Relaxed crystal structures

CsNaGa2Te4 (I422), relaxed in HSEsol:
{"group": "I422", "cell": {"a": 8.651, "c": 6.96}, "sites": [["Na", "2a", 0, 0, 0], ["Cs", "2b", 0, 0, 0.5], ["Ga", "4c", 0, 0.5, 0], ["Te", "8j", 0.1617, 0.6617, 0.25]]}

NaInTe2 (I-4m2), relaxed in HSEsol:
{"group": "I-4m2", "cell": {"a": 4.238, "c": 14.646}, "sites": [["Na", "2a", 0, 0, 0], ["In", "2c", 0, 0.5, 0.25], ["Te", "4e", 0, 0, 0.3726]]}

NaCd2GaTe4 (I-4m2), relaxed in HSEsol:
{"group": "I-4m2", "cell": {"a": 4.325, "c": 27.837}, "sites": [["Na", "2a", 0, 0, 0], ["Ga", "2d", 0, 0.5, 0.75], ["Cd", "4f", 0, 0.5, 0.1254], ["Te", "4e", 0, 0, 0.4327], ["Te", "4e", 0, 0, 0.195]]}

NaAgGa2Te4 (I-4m2), relaxed in HSEsol:
{"group": "I-4m2", "cell": {"a": 4.185, "c": 27.304}, "sites": [["Na", "2a", 0, 0, 0], ["Ag", "2d", 0, 0.5, 0.75], ["Ga", "4f", 0, 0.5, 0.1285], ["Te", "4e", 0, 0, 0.4303], ["Te", "4e", 0, 0, 0.1858]]}

RbNaGa2Te4 (C222), relaxed in HSEsol:
{"group": "C222", "cell": {"a": 5.917, "b": 14.631, "c": 5.846}, "sites": [["Na", "2a", 0, 0, 0], ["Rb", "2c", 0.5, 0, 0.5], ["Ga", "4k", 0.25, 0.25, 0.2534], ["Te", "4g", 0, 0.3582, 0], ["Te", "4h", 0, 0.1395, 0.5]]}

CsNaGa2Te4 (C222), relaxed in HSEsol:
{"group": "C222", "cell": {"a": 5.974, "b": 14.95, "c": 5.869}, "sites": [["Na", "2a", 0, 0, 0], ["Cs", "2c", 0.5, 0, 0.5], ["Ga", "4k", 0.25, 0.25, 0.2553], ["Te", "4g", 0, 0.3543, 0], ["Te", "4h", 0, 0.142, 0.5]]}

NaTl3Te4 (I422), relaxed in HSE06:
{"group": "I422", "cell": {"a": 8.487, "c": 7.369}, "sites": [["Na", "2a", 0, 0, 0], ["Tl", "2b", 0, 0, 0.5], ["Tl", "4c", 0, 0.5, 0], ["Te", "8j", 0.1849, 0.6849, 0.25]]}
